Relaxed surfaces of CsCuTe (P213)

Miller indices refer to the conventional cell with roughly a = 7.3 Å. A slab's termination, or an adsorbate's site, needn't be the most stable one. Unless it was free, the lattice is the bulk crystal's, which may come from another functional.

A (210) slab (16 Cs, 16 Cu and 16 Te atoms), relaxed in r2SCAN+rVV10:
48
Lattice="7.2677 0 0 0 16.251 0 0 0 28.6859" pbc="T T F"
Cs 2.643 14.919 8.771
Te 1.143 6.394 8.91
Cu 2.05 8.641 8.982
Cs 1.059 2.696 9.124
Te 2.739 10.983 9.107
Cu 0.611 12.148 9.234
Te 5.983 13.628 9.515
Cs 6.005 9.256 9.56
Cs 4.655 5.251 9.68
Te 4.812 1.509 9.965
Cu 6.525 15.945 10.585
Cu 4.482 11.976 10.828
Cu 0.869 5.873 11.416
Cu 2.969 1.964 11.698
Te 1.28 0.019 12.171
Cs 2.69 8.44 12.32
Cs 1.017 12.57 12.498
Te 2.572 4.349 12.659
Te 6.149 7.026 12.686
Cs 6.381 2.905 13.129
Cs 4.663 15.066 13.087
Te 4.829 11.3 13.266
Cu 6.533 9.376 13.695
Cu 4.514 5.465 14.007
Cu 0.88 15.661 14.679
Cu 2.899 11.75 14.991
Te 1.196 9.826 15.42
Cs 2.747 1.97 15.557
Cs 1.029 6.06 15.599
Te 6.206 0.526 16.027
Te 2.515 14.1 16
Cs 4.651 8.556 16.188
Cs 6.323 12.686 16.366
Te 4.914 4.857 16.515
Cu 6.603 2.911 16.988
Cu 4.503 15.253 17.27
Cu 0.848 9.151 17.858
Cu 2.891 5.181 18.101
Te 1.179 3.366 18.721
Cs 1.021 15.875 19.006
Cs 2.371 11.87 19.126
Te 2.349 7.499 19.171
Cu 4.245 8.978 19.452
Cs 4.692 2.179 19.562
Te 6.373 10.144 19.579
Cu 5.684 12.485 19.704
Te 4.776 14.732 19.776
Cs 6.276 6.207 19.915

A (100) slab (8 Cs, 8 Cu and 8 Te atoms), relaxed in r2SCAN+rVV10:
24
Lattice="7.2677 0 0 0 7.2677 0 0 0 29.3616" pbc="T T F"
Cs 2.584 6.086 7.951
Te 1.064 2.601 8.396
Cu 7.098 0.622 9.005
Te 5.953 5.933 9.869
Cs 4.505 2.56 9.964
Cu 0.757 4.334 10.278
Cu 4.356 6.482 11.83
Cs 0.968 0.961 12.097
Te 2.426 4.78 12.201
Te 4.768 1.171 13.493
Cs 6.255 4.605 13.71
Cu 2.818 2.856 13.916
Cu 6.452 0.778 15.445
Cs 2.621 6.297 15.651
Te 1.134 2.463 15.869
Te 6.06 6.121 17.16
Cs 4.602 2.673 17.265
Cu 0.722 4.42 17.531
Cu 4.391 6.568 19.084
Cs 0.871 1.074 19.398
Te 2.319 4.969 19.493
Cu 3.465 3.011 20.357
Te 4.698 1.032 20.965
Cs 6.218 4.816 21.411

A (320) slab (24 Cs, 24 Cu and 24 Te atoms), relaxed in r2SCAN+rVV10:
72
Lattice="7.2677 0 0 0 26.2039 0 0 0 29.6209" pbc="T T F"
Te 2.608 1.598 8.497
Cu 2.164 25.415 8.708
Cs 6.177 0.151 8.914
Te 1.125 23.224 8.874
Cs 1.097 19.627 9.569
Cs 2.667 15.697 9.769
Cs 4.672 22.318 9.766
Cu 3.85 2.139 10.503
Te 2.781 11.891 10.633
Cu 0.637 13.029 10.615
Te 4.846 18.642 10.59
Te 5.999 14.513 10.716
Cu 2.08 9.563 10.787
Te 1.176 7.329 10.98
Cs 6.022 10.217 11.227
Cs 0.989 3.704 11.39
Cu 0.885 23.078 11.422
Cu 6.557 16.942 11.471
Cs 4.663 6.284 11.838
Cs 2.686 25.644 12.1
Cu 4.515 13.05 12.249
Cu 3.006 19.316 12.25
Te 6.183 24.462 12.504
Te 4.893 2.592 12.649
Te 2.613 21.794 12.892
Te 1.314 17.461 12.993
Cu 6.579 0.683 13.245
Cu 0.919 7.07 13.52
Cs 6.412 20.454 13.522
Cs 1.046 13.858 13.788
Cs 2.735 9.734 14.117
Cs 4.687 16.415 14.065
Cu 4.562 23.104 14.057
Cu 2.889 3.283 14.216
Te 6.212 8.399 14.639
Te 4.854 12.689 14.754
Te 1.22 1.42 14.866
Te 2.578 5.711 14.982
Cu 6.522 10.826 15.405
Cs 6.369 4.376 15.504
Cu 0.929 17.21 15.564
Cs 1.053 23.899 15.555
Cs 4.68 0.252 15.833
Cu 4.553 7.04 16.101
Cs 2.778 19.86 16.099
Cu 2.946 13.427 16.376
Te 4.948 22.852 16.628
Te 6.247 18.52 16.729
Te 1.259 11.518 16.972
Te 2.549 15.852 17.117
Cu 0.881 1.059 17.372
Cu 6.639 20.997 17.371
Cs 6.32 14.67 17.521
Cs 1.03 7.826 17.783
Cs 4.622 10.405 18.231
Cu 4.518 17.235 18.199
Cu 2.923 23.372 18.15
Cs 2.388 3.893 18.394
Te 4.81 6.781 18.64
Cu 5.714 4.547 18.834
Te 2.365 25.801 18.904
Cu 4.271 1.081 19.006
Te 6.415 2.218 18.988
Te 1.212 21.672 19.031
Cu 0.216 11.971 19.118
Cs 1.038 17.996 19.855
Cs 6.301 24.617 19.852
Cs 4.731 20.686 20.051
Cs 2.544 13.959 20.707
Te 4.759 17.09 20.747
Cu 5.798 14.899 20.913
Te 6.242 12.512 21.124

A (310) slab (20 Cs, 20 Cu and 20 Te atoms), relaxed in r2SCAN+rVV10 with the first 23 atoms held:
60
Lattice="7.2677 0 0 0 22.9824 0 0 0 28.4435" pbc="T T F"
Cs 2.658 4.511 12.084
Cs 6.292 21.919 12.169
Te 6.1 3.037 12.373
Cs 0.976 8.576 12.786
Cu 2.857 14.281 12.867
Te 1.168 12.312 13.111
Cu 0.777 18.219 13.192
Cu 4.411 1.316 13.359
Te 4.802 7.223 13.44
Cu 6.491 5.254 13.684
Cs 4.61 10.959 13.765
Te 2.466 16.498 14.179
Cs 2.658 20.599 14.382
Cs 6.292 15.024 14.467
Te 6.1 19.125 14.671
Cs 0.976 1.681 15.085
Cu 2.857 7.386 15.166
Te 1.168 5.417 15.41
Cu 0.777 11.325 15.491
Te 4.802 0.328 15.738
Cu 4.411 17.403 15.657
Cu 6.491 21.342 15.982
Cs 4.61 4.065 16.063
Cs 1.152 22.168 7.817
Te 1.105 2.927 8.467
Te 4.645 20.906 8.655
Cu 2.002 5.155 8.81
Cs 4.638 1.688 9.116
Te 2.69 7.464 9.256
Cu 0.556 8.606 9.518
Cs 2.568 11.423 9.526
Cs 5.96 5.649 9.564
Cu 6.605 19.871 9.608
Te 5.931 10.039 10.024
Cs 0.968 15.406 10.39
Cu 2.928 21.213 10.556
Te 1.309 19.124 10.815
Cu 0.779 2.093 10.879
Cu 4.433 8.216 11.108
Te 4.728 14.051 11.124
Cu 6.445 12.166 11.438
Cs 4.651 17.795 11.419
Te 2.477 0.393 11.876
Te 2.305 9.493 16.567
Cs 6.187 8.035 16.871
Cs 2.336 13.865 16.936
Cu 4.227 10.883 17.083
Cu 2.816 0.459 17.417
Te 6.354 12.024 17.364
Cs 0.964 17.814 17.445
Cu 5.635 14.33 17.745
Te 1.096 21.538 17.731
Cu 0.747 4.425 17.781
Te 4.717 16.551 18.067
Cs 4.605 20.268 18.431
Te 2.318 2.599 18.809
Cs 6.246 1.253 19.326
Cu 4.254 3.98 19.285
Te 6.247 5.338 19.45
Cs 2.443 6.867 19.516

A (111) slab (12 Cs, 12 Cu and 12 Te atoms), relaxed in r2SCAN+rVV10 with the first 12 atoms held:
36
Lattice="10.278 0 0 5.139 8.901 0 0 0 27.882" pbc="T T F"
Cs 9.089 3.654 12.386
Cs 12.848 6.044 12.386
Cs 8.898 8.104 12.386
Te 6.791 0.954 13.624
Te 2.57 2.543 13.624
Te 6.057 5.404 13.624
Cu 5.139 2.967 13.702
Cs 0 0 14.64
Te 10.278 5.934 15.122
Cu 11.377 3.601 15.496
Cu 7.709 6.149 15.496
Cu 11.749 8.052 15.496
Cs 2.706 0.196 8.277
Cs 8.755 2.246 8.277
Cs 3.956 6.459 8.277
Te 11.878 3.855 9.366
Te 7.678 5.588 9.366
Cu 10.278 5.934 9.439
Te 11.278 8.359 9.366
Cs 5.139 2.967 10.539
Te 0 0 10.889
Cu 7.687 0.193 11.294
Cu 1.463 2.148 11.294
Cu 6.267 6.56 11.294
Cs 3.942 0.623 16.528
Cs 7.768 3.103 16.528
Cs 3.707 5.175 16.528
Te 11.112 2.445 17.814
Te 6.839 6.956 17.814
Te 12.882 8.401 17.814
Cu 0 0 17.91
Cu 6.445 1.216 18.966
Cu 2.969 2.712 18.966
Cu 6.003 4.973 18.966
Cs 10.278 5.934 19.098
Te 5.139 2.967 20.059

A (310) slab (20 Cs, 20 Cu and 20 Te atoms), relaxed in r2SCAN+rVV10:
60
Lattice="7.2677 0 0 0 22.9824 0 0 0 27.9567" pbc="T T F"
Cs 2.766 20.428 8.058
Te 6.265 19.187 8.338
Cs 1.022 1.496 8.808
Te 1.108 5.231 9.157
Te 4.77 0.257 9.518
Cu 2.008 7.427 9.628
Cs 4.623 3.982 9.748
Cu 6.469 21.305 9.775
Cs 2.512 13.682 9.926
Cu 5.253 17.686 9.937
Te 2.679 9.729 10.114
Cs 5.937 7.948 10.187
Cu 0.539 10.863 10.337
Te 5.883 12.28 10.739
Cs 1.14 17.764 11.113
Cu 2.924 0.459 11.291
Te 1.216 21.464 11.48
Cu 0.852 4.381 11.565
Te 4.649 16.214 11.79
Cu 4.439 10.47 11.941
Cu 6.518 14.421 12.048
Cs 4.633 20.205 12.249
Te 2.543 2.695 12.574
Cs 6.342 1.206 12.83
Te 6.107 5.328 12.976
Cs 2.657 6.803 12.952
Cs 0.982 10.87 13.589
Te 1.236 14.599 13.672
Cu 2.832 16.659 13.653
Cu 0.837 20.524 13.868
Cu 4.471 3.608 14.089
Cu 6.465 7.472 14.304
Te 4.87 9.532 14.284
Cs 4.616 13.261 14.367
Cs 6.291 17.328 15.004
Te 2.473 18.803 14.981
Cs 2.708 22.925 15.127
Te 6.177 21.436 15.383
Cs 0.999 3.926 15.707
Cu 2.884 9.711 15.909
Cu 0.805 13.661 16.016
Te 1.016 7.917 16.167
Cu 4.485 19.75 16.392
Te 4.85 2.668 16.477
Cu 6.558 0.691 16.666
Cs 4.774 6.367 16.844
Te 2.249 11.851 17.217
Cu 4.172 13.268 17.62
Te 6.313 14.403 17.842
Cs 2.303 16.183 17.769
Cu 1.619 6.445 18.019
Cs 6.146 10.449 18.031
Cu 2.835 2.826 18.181
Cs 0.989 20.15 18.209
Cu 5.641 16.704 18.328
Te 1.136 0.892 18.439
Te 4.742 18.9 18.799
Cs 4.656 22.635 19.149
Te 2.631 4.945 19.618
Cs 6.4 3.703 19.899

A (221) slab (20 Cs, 20 Cu and 20 Te atoms), relaxed in r2SCAN+rVV10 with the first 22 atoms held:
60
Lattice="10.278 0 0 5.139 15.417 0 0 0 28.0223" pbc="T T F"
Cs 9.089 6.788 11.824
Cu 1.099 0.732 12.408
Te 6.057 8.81 12.539
Cs 5.139 12.451 12.565
Cs 3.759 2.506 13.035
Te 2.57 6.057 13.317
Cu 5.139 6.486 13.277
Cs 7.709 0.524 13.596
Cu 11.749 11.867 13.619
Te 6.791 4.527 13.75
Te 10.278 9.727 13.836
Cu 7.709 10.036 14.137
Cs 9.089 13.64 14.246
Cu 11.377 7.584 14.831
Te 0.918 0.245 14.961
Cs 10.278 3.886 14.987
Cs 3.759 9.358 15.458
Te 12.848 12.909 15.74
Cu 5.139 13.338 15.7
Cu 6.61 3.302 16.042
Cs 7.709 7.376 16.018
Te 6.791 11.379 16.172
Cs 8.644 4.198 8.067
Te 7.663 7.927 8.286
Cs 2.688 2.29 8.613
Cu 9.958 7.235 8.634
Te 5.155 11.178 8.673
Te 12.014 5.953 8.83
Cs 14.145 15.392 9.184
Cu 6.46 13.028 9.58
Cu 13.545 12.163 9.856
Te 6.082 2.026 10.043
Cu 6.316 9.245 10.018
Cs 5.176 5.738 10.107
Cs 9.135 10.949 10.157
Cu 10.328 15.128 10.636
Te 7.747 14.71 10.812
Cs 12.831 8.975 10.98
Cu 11.773 4.97 11.187
Te 10.269 2.819 11.32
Te 11.851 13.132 11.331
Cu 7.701 3.17 11.709
Te 5.137 1.178 16.221
Cu 2.576 1.524 16.541
Cs 3.899 4.957 16.67
Cu 11.304 14.437 17.253
Te 11.122 7.109 17.392
Cs 10.238 10.756 17.571
Cu 6.075 9.77 17.869
Cs 8.83 0.792 17.977
Cu 10.363 4.727 18.125
Te 7.777 4.288 18.165
Cu 2.961 7.698 18.454
Te 1.636 2.754 18.566
Cs 7.657 14.374 18.564
Cu 6.442 6.192 18.883
Cs 13.956 11.818 19.276
Te 5.141 8.18 19.482
Te 11.082 13.899 19.696
Cs 5.118 2.179 19.905
